Relaxed point defects in Lu3Zr13C14 (Pm-3m)

Each is one defect in a periodic cell, named by the atoms that it adds and removes. Nearby atoms may have rearranged, and its site needn't be the most stable one. Unless it was free, the lattice is the bulk crystal's, which may come from another functional.

One interstitial H atom (C28HLu6Zr26), relaxed in r2SCAN with the lattice free:
61
Lattice="9.4756 0 0 0 9.4756 0 0 0 9.4756" pbc="T T T"
H 0.017 0.016 0.011
Lu 2.434 0.016 0.011
C 4.754 0.016 0.011
Lu 7.075 0.016 0.011
Zr 4.754 2.32 0.011
Lu 0.017 2.433 0.011
C 2.424 2.423 0.011
C 7.085 2.423 0.011
C 0.017 4.754 0.011
Zr 2.321 4.754 0.011
Zr 7.188 4.754 0.011
Lu 0.017 7.074 0.011
C 2.424 7.084 0.011
C 7.085 7.084 0.011
Zr 4.754 7.187 0.011
Zr 4.754 0.016 2.315
Zr 0.017 4.754 2.315
Lu 0.017 0.016 2.428
C 2.424 0.016 2.418
C 7.085 0.016 2.418
C 0.017 2.423 2.418
Zr 2.395 2.395 2.389
C 4.754 2.389 2.383
Zr 7.113 2.395 2.389
C 2.389 4.754 2.383
Zr 4.754 4.754 2.437
C 7.119 4.754 2.383
C 0.017 7.084 2.418
Zr 2.395 7.113 2.389
C 4.754 7.119 2.383
Zr 7.113 7.113 2.389
C 0.017 0.016 4.749
Zr 2.321 0.016 4.749
Zr 7.188 0.016 4.749
Zr 0.017 2.32 4.749
C 2.389 2.389 4.749
Zr 4.754 2.442 4.749
C 7.119 2.389 4.749
Zr 2.443 4.754 4.749
C 4.754 4.754 4.749
Zr 7.066 4.754 4.749
C 2.389 7.119 4.749
Zr 4.754 7.065 4.749
C 7.119 7.119 4.749
Zr 0.017 7.187 4.749
Lu 0.017 0.016 7.069
C 2.424 0.016 7.079
C 7.085 0.016 7.079
C 0.017 2.423 7.079
Zr 2.395 2.395 7.108
C 4.754 2.389 7.114
Zr 7.113 2.395 7.108
C 2.389 4.754 7.114
Zr 4.754 4.754 7.06
C 7.119 4.754 7.114
C 0.017 7.084 7.079
Zr 2.395 7.113 7.108
C 4.754 7.119 7.114
Zr 7.113 7.113 7.108
Zr 4.754 0.016 7.182
Zr 0.017 4.754 7.182
